Relaxed structures: Pm-3m TaIr3(110) on R-3m Sb(0001)

4 cells of TaIr3(110) on 5 of Sb(0001), with [001] along [10-10]; the film is strained by −1.5% and −3.5% in the plane and +1.8% along its normal. The learned potential PET-MAD placed the film on the substrate, for up to three pairs of terminations. DFT then relaxed up to 6 Å on each side of the interface, with the rest of the substrate held and the rest of the film rigid, and the same atoms of each slab alone.

The interface (60 Ir, 40 Sb and 20 Ta atoms), relaxed in r2SCAN+rVV10:
120
Lattice="0 7.4992 0 -10.8241 -3.7496 0 0 0 40.96" pbc="T T F"
Sb -8.659 0.005 6.758
Sb -4.329 0.005 6.758
Sb 0.001 0.005 6.758
Sb -6.494 3.755 6.758
Sb -2.164 3.755 6.758
Sb -8.656 -2.495 8.26
Sb -10.821 1.255 8.26
Sb -6.492 1.255 8.26
Sb -2.162 1.255 8.26
Sb -4.327 5.004 8.26
Sb -10.819 -1.246 10.579
Sb -6.49 -1.246 10.579
Sb -8.654 2.503 10.579
Sb -4.325 2.503 10.579
Sb -2.16 6.253 10.579
Sb -8.659 0 12.069
Sb -4.33 0 12.069
Sb 0 0 12.069
Sb -6.495 3.75 12.069
Sb -2.165 3.75 12.069
Sb -8.659 -2.5 14.331
Sb -6.495 1.25 14.331
Sb -2.165 1.25 14.331
Sb -4.33 4.999 14.331
Sb 0 4.999 14.331
Sb -6.501 -1.241 15.829
Sb -8.618 2.475 15.845
Sb -2.155 6.258 15.83
Sb -0.044 2.483 15.859
Sb -4.341 2.507 16.019
Sb -6.525 3.818 17.735
Sb -2.162 3.793 17.751
Sb -4.339 0.394 19.422
Sb -9.729 1.021 19.413
Sb -9.734 4.093 19.409
Sb -4.351 4.9 19.438
Sb -7.246 -1.171 20.19
Sb -1.569 6.337 20.206
Sb -6.944 2.536 20.308
Sb -1.6 2.551 20.3
Ir -5.665 0.654 21.737
Ir -3.003 0.696 21.737
Ir -8.409 4.404 21.739
Ir -0.244 4.431 21.739
Ir -8.406 0.709 21.765
Ir -0.254 0.684 21.754
Ir -5.665 4.444 21.765
Ir -2.994 4.418 21.761
Ta -7.033 -1.202 23.134
Ta -1.627 6.3 23.127
Ir -9.734 -1.187 23.161
Ir -4.323 -1.188 23.175
Ir -9.756 2.566 23.183
Ta -7.042 2.565 23.192
Ir -4.338 2.554 23.16
Ta -1.627 2.564 23.195
Ir -8.389 0.683 24.566
Ir -5.686 0.68 24.561
Ir -2.978 0.682 24.562
Ir -0.273 0.689 24.565
Ir -8.394 4.434 24.568
Ir -5.679 4.438 24.574
Ir -2.983 4.434 24.572
Ir -0.271 4.433 24.566
Ta -9.744 -1.191 25.902
Ta -4.331 -1.187 25.911
Ta -9.742 2.558 25.904
Ir -7.038 2.557 25.948
Ta -4.332 2.554 25.901
Ir -1.626 2.556 25.95
Ir -1.623 6.307 25.945
Ir -7.039 -1.191 25.951
Ir -8.39 0.682 27.343
Ir -5.685 0.683 27.342
Ir -2.978 0.682 27.343
Ir -0.273 0.683 27.342
Ir -8.39 4.432 27.343
Ir -5.685 4.433 27.342
Ir -2.978 4.432 27.343
Ir -0.273 4.433 27.342
Ir -9.744 -1.19 28.74
Ta -7.038 -1.192 28.74
Ir -4.332 -1.19 28.74
Ir -9.744 2.559 28.74
Ta -7.038 2.558 28.74
Ir -4.332 2.559 28.74
Ta -1.626 2.558 28.74
Ta -1.626 6.307 28.74
Ir -8.388 0.682 30.139
Ir -5.688 0.683 30.138
Ir -2.976 0.682 30.139
Ir -0.275 0.683 30.138
Ir -8.388 4.432 30.139
Ir -5.688 4.432 30.138
Ir -2.976 4.432 30.139
Ir -0.275 4.432 30.138
Ta -9.744 -1.192 31.553
Ir -7.036 -1.191 31.556
Ta -4.332 -1.192 31.553
Ta -9.744 2.557 31.553
Ir -7.036 2.559 31.556
Ta -4.332 2.557 31.553
Ir -1.624 2.559 31.556
Ir -1.624 6.308 31.556
Ir -8.374 0.682 32.975
Ir -5.699 0.682 32.981
Ir -2.962 0.682 32.975
Ir -0.287 0.682 32.981
Ir -8.374 4.431 32.975
Ir -5.699 4.432 32.981
Ir -2.962 4.431 32.975
Ir -0.287 4.432 32.981
Ir -9.74 -1.19 34.229
Ta -7.038 -1.193 34.212
Ir -4.328 -1.19 34.229
Ir -9.74 2.56 34.229
Ta -7.038 2.556 34.212
Ir -4.328 2.56 34.229
Ta -1.626 2.556 34.212
Ta -1.626 6.306 34.212

The strained slab of Pm-3m TaIr3(110) alone (60 Ir and 20 Ta atoms), relaxed in r2SCAN+rVV10:
80
Lattice="0 7.4992 0 -10.8241 -3.7496 0 0 0 25.6" pbc="T T F"
Ir -8.373 0.652 6.614
Ir -5.705 0.658 6.614
Ir -2.961 0.652 6.614
Ir -0.293 0.658 6.614
Ir -8.373 4.401 6.614
Ir -5.705 4.407 6.614
Ir -2.961 4.401 6.614
Ir -0.293 4.407 6.614
Ta -7.039 -1.22 7.844
Ta -7.039 2.53 7.844
Ta -1.627 2.53 7.844
Ta -1.627 6.279 7.844
Ir -9.745 -1.22 7.934
Ir -4.333 -1.22 7.934
Ir -9.745 2.53 7.934
Ir -4.333 2.53 7.934
Ir -8.393 0.659 9.328
Ir -5.685 0.65 9.328
Ir -2.981 0.659 9.328
Ir -0.273 0.65 9.328
Ir -8.393 4.409 9.328
Ir -5.685 4.4 9.328
Ir -2.981 4.409 9.328
Ir -0.273 4.4 9.328
Ta -9.745 -1.22 10.684
Ir -7.039 -1.22 10.711
Ta -4.333 -1.22 10.684
Ta -9.745 2.53 10.684
Ir -7.039 2.53 10.711
Ta -4.333 2.53 10.683
Ir -1.627 2.53 10.711
Ir -1.627 6.279 10.711
Ir -8.392 0.654 12.09
Ir -5.687 0.655 12.089
Ir -2.98 0.654 12.09
Ir -0.274 0.655 12.089
Ir -8.392 4.404 12.09
Ir -5.687 4.405 12.089
Ir -2.98 4.404 12.09
Ir -0.274 4.405 12.089
Ir -9.746 -1.218 13.487
Ta -7.039 -1.22 13.487
Ir -4.334 -1.218 13.487
Ir -9.746 2.531 13.487
Ta -7.039 2.53 13.487
Ir -4.334 2.531 13.487
Ta -1.627 2.53 13.487
Ta -1.627 6.279 13.487
Ir -8.39 0.654 14.885
Ir -5.689 0.655 14.884
Ir -2.978 0.654 14.885
Ir -0.277 0.654 14.884
Ir -8.39 4.404 14.885
Ir -5.689 4.404 14.884
Ir -2.978 4.404 14.885
Ir -0.277 4.404 14.884
Ta -9.746 -1.221 16.299
Ir -7.038 -1.219 16.303
Ta -4.334 -1.221 16.299
Ta -9.746 2.529 16.299
Ir -7.038 2.53 16.303
Ta -4.334 2.529 16.299
Ir -1.626 2.53 16.303
Ir -1.626 6.28 16.303
Ir -8.376 0.654 17.722
Ir -5.701 0.654 17.727
Ir -2.964 0.654 17.722
Ir -0.289 0.654 17.727
Ir -8.376 4.403 17.722
Ir -5.701 4.404 17.727
Ir -2.964 4.403 17.722
Ir -0.289 4.404 17.727
Ir -9.742 -1.218 18.975
Ta -7.04 -1.221 18.959
Ir -4.33 -1.218 18.975
Ir -9.742 2.532 18.975
Ta -7.04 2.528 18.959
Ir -4.33 2.532 18.975
Ta -1.627 2.528 18.959
Ta -1.627 6.278 18.959

The interface (60 Ir, 40 Sb and 20 Ta atoms), relaxed in r2SCAN+rVV10:
120
Lattice="0 7.4992 0 -10.8241 -3.7496 0 0 0 40.32" pbc="T T F"
Sb -8.659 0.005 6.586
Sb -4.329 0.005 6.586
Sb 0.001 0.005 6.586
Sb -6.494 3.755 6.586
Sb -2.164 3.755 6.586
Sb -8.656 -2.495 8.088
Sb -10.821 1.255 8.088
Sb -6.492 1.255 8.088
Sb -2.162 1.255 8.088
Sb -4.327 5.004 8.088
Sb -10.819 -1.246 10.407
Sb -6.49 -1.246 10.407
Sb -8.654 2.503 10.407
Sb -4.325 2.503 10.407
Sb -2.16 6.253 10.407
Sb -8.659 0 11.897
Sb -4.33 0 11.897
Sb 0 0 11.897
Sb -6.495 3.75 11.897
Sb -2.165 3.75 11.897
Sb -8.659 -2.5 14.159
Sb -6.495 1.25 14.159
Sb -2.165 1.25 14.159
Sb -4.33 4.999 14.159
Sb 0 4.999 14.159
Sb -8.652 2.492 15.581
Sb -4.372 2.493 15.638
Sb -10.817 -1.263 15.655
Sb -6.506 -1.387 15.792
Sb -2.166 6.114 15.807
Sb -2.349 3.616 17.623
Sb -6.537 3.688 17.661
Sb -10.224 3.892 18.227
Sb -4.081 0.129 18.372
Sb -9.348 1.266 18.942
Sb -4.411 4.71 19.2
Sb -1.718 0.898 19.892
Sb -7.941 -2.747 20.042
Sb -6.345 1.004 19.989
Sb -1.11 4.684 20.02
Ir -7.044 -0.896 21.638
Ta -4.312 -0.941 21.64
Ta -9.731 2.803 21.603
Ta -9.748 -0.868 21.73
Ir -1.627 2.813 21.65
Ir -7.021 2.887 21.654
Ta -4.304 2.929 21.692
Ir -1.63 6.573 21.684
Ir -8.397 -2.776 23.04
Ir -8.397 0.996 22.965
Ir -5.662 0.97 22.967
Ir -2.994 0.965 23.016
Ir -0.242 0.952 22.982
Ir -5.666 4.737 23
Ir -2.982 4.719 23.034
Ir -0.26 4.721 23.048
Ir -9.74 -0.902 24.414
Ta -7.029 -0.892 24.424
Ir -4.332 -0.892 24.418
Ir -9.741 2.848 24.424
Ta -7.035 2.844 24.434
Ir -4.334 2.838 24.427
Ta -1.622 2.832 24.42
Ta -1.62 6.611 24.452
Ir -8.389 -2.775 25.828
Ir -8.392 0.972 25.833
Ir -5.678 0.977 25.831
Ir -2.982 0.973 25.835
Ir -0.262 0.978 25.843
Ir -5.681 4.73 25.826
Ir -2.982 4.721 25.833
Ir -0.266 4.722 25.837
Ta -9.741 -0.901 27.231
Ir -7.036 -0.9 27.231
Ta -4.329 -0.901 27.231
Ta -9.741 2.848 27.231
Ir -7.036 2.85 27.231
Ta -4.329 2.849 27.231
Ir -1.624 2.85 27.231
Ir -1.624 6.6 27.231
Ir -8.388 -2.777 28.629
Ir -8.388 0.973 28.629
Ir -5.682 0.974 28.628
Ir -2.976 0.973 28.629
Ir -0.27 0.974 28.628
Ir -5.682 4.724 28.628
Ir -2.976 4.723 28.629
Ir -0.27 4.724 28.628
Ir -9.741 -0.9 30.015
Ta -7.036 -0.901 30.038
Ir -4.329 -0.9 30.015
Ir -9.741 2.85 30.015
Ta -7.036 2.849 30.038
Ir -4.329 2.85 30.015
Ta -1.623 2.849 30.038
Ta -1.623 6.599 30.038
Ir -8.388 -2.776 31.4
Ir -8.388 0.973 31.4
Ir -5.678 0.972 31.399
Ir -2.976 0.973 31.4
Ir -0.266 0.972 31.399
Ir -5.678 4.722 31.399
Ir -2.976 4.723 31.4
Ir -0.266 4.722 31.399
Ir -7.032 -0.9 32.766
Ir -7.032 2.849 32.766
Ir -1.62 2.849 32.766
Ir -1.62 6.599 32.766
Ta -9.74 -0.901 32.877
Ta -4.328 -0.901 32.877
Ta -9.74 2.849 32.877
Ta -4.328 2.849 32.877
Ir -8.391 -2.778 34.093
Ir -8.391 0.972 34.093
Ir -5.669 0.974 34.093
Ir -2.979 0.972 34.093
Ir -0.257 0.974 34.093
Ir -5.669 4.724 34.093
Ir -2.979 4.721 34.093
Ir -0.257 4.724 34.093

The strained slab of Pm-3m TaIr3(110) alone (60 Ir and 20 Ta atoms), relaxed in r2SCAN+rVV10:
80
Lattice="0 7.4992 0 -10.8241 -3.7496 0 0 0 25.6" pbc="T T F"
Ir -7.054 -0.758 6.593
Ir -7.054 2.991 6.593
Ir -1.642 2.991 6.593
Ir -1.642 6.741 6.592
Ta -9.761 -0.759 6.663
Ta -4.348 -0.759 6.663
Ta -9.761 2.991 6.663
Ta -4.348 2.991 6.663
Ir -8.409 -2.634 7.823
Ir -8.409 1.116 7.823
Ir -5.701 1.116 7.823
Ir -2.997 1.116 7.823
Ir -0.289 1.116 7.823
Ir -5.701 4.866 7.823
Ir -2.997 4.865 7.823
Ir -0.289 4.866 7.823
Ir -9.761 -0.759 9.274
Ta -7.055 -0.759 9.325
Ir -4.349 -0.759 9.274
Ir -9.761 2.991 9.274
Ta -7.055 2.991 9.325
Ir -4.349 2.991 9.274
Ta -1.643 2.991 9.325
Ta -1.643 6.74 9.325
Ir -8.414 -2.633 10.71
Ir -8.414 1.116 10.71
Ir -5.696 1.115 10.71
Ir -3.002 1.117 10.71
Ir -0.284 1.115 10.71
Ir -5.696 4.865 10.71
Ir -3.002 4.866 10.71
Ir -0.284 4.865 10.71
Ta -9.76 -0.76 12.113
Ir -7.055 -0.758 12.113
Ta -4.348 -0.76 12.113
Ta -9.76 2.99 12.113
Ir -7.055 2.992 12.113
Ta -4.348 2.99 12.113
Ir -1.643 2.992 12.113
Ir -1.643 6.741 12.113
Ir -8.407 -2.635 13.512
Ir -8.407 1.115 13.512
Ir -5.702 1.116 13.511
Ir -2.995 1.115 13.512
Ir -0.289 1.116 13.511
Ir -5.702 4.865 13.511
Ir -2.995 4.864 13.512
Ir -0.289 4.865 13.511
Ir -9.76 -0.758 14.898
Ta -7.055 -0.759 14.92
Ir -4.348 -0.758 14.898
Ir -9.76 2.991 14.898
Ta -7.055 2.991 14.92
Ir -4.348 2.991 14.898
Ta -1.643 2.991 14.92
Ta -1.643 6.74 14.92
Ir -8.407 -2.635 16.283
Ir -8.407 1.115 16.283
Ir -5.698 1.114 16.281
Ir -2.995 1.115 16.283
Ir -0.285 1.114 16.281
Ir -5.698 4.863 16.281
Ir -2.995 4.865 16.283
Ir -0.285 4.863 16.281
Ir -7.051 -0.759 17.648
Ir -7.051 2.991 17.648
Ir -1.639 2.991 17.648
Ir -1.639 6.74 17.648
Ta -9.759 -0.759 17.76
Ta -4.347 -0.759 17.76
Ta -9.759 2.99 17.76
Ta -4.347 2.99 17.76
Ir -8.41 -2.636 18.975
Ir -8.41 1.113 18.975
Ir -5.688 1.116 18.976
Ir -2.998 1.113 18.975
Ir -0.276 1.116 18.976
Ir -5.688 4.865 18.976
Ir -2.998 4.863 18.975
Ir -0.276 4.865 18.976
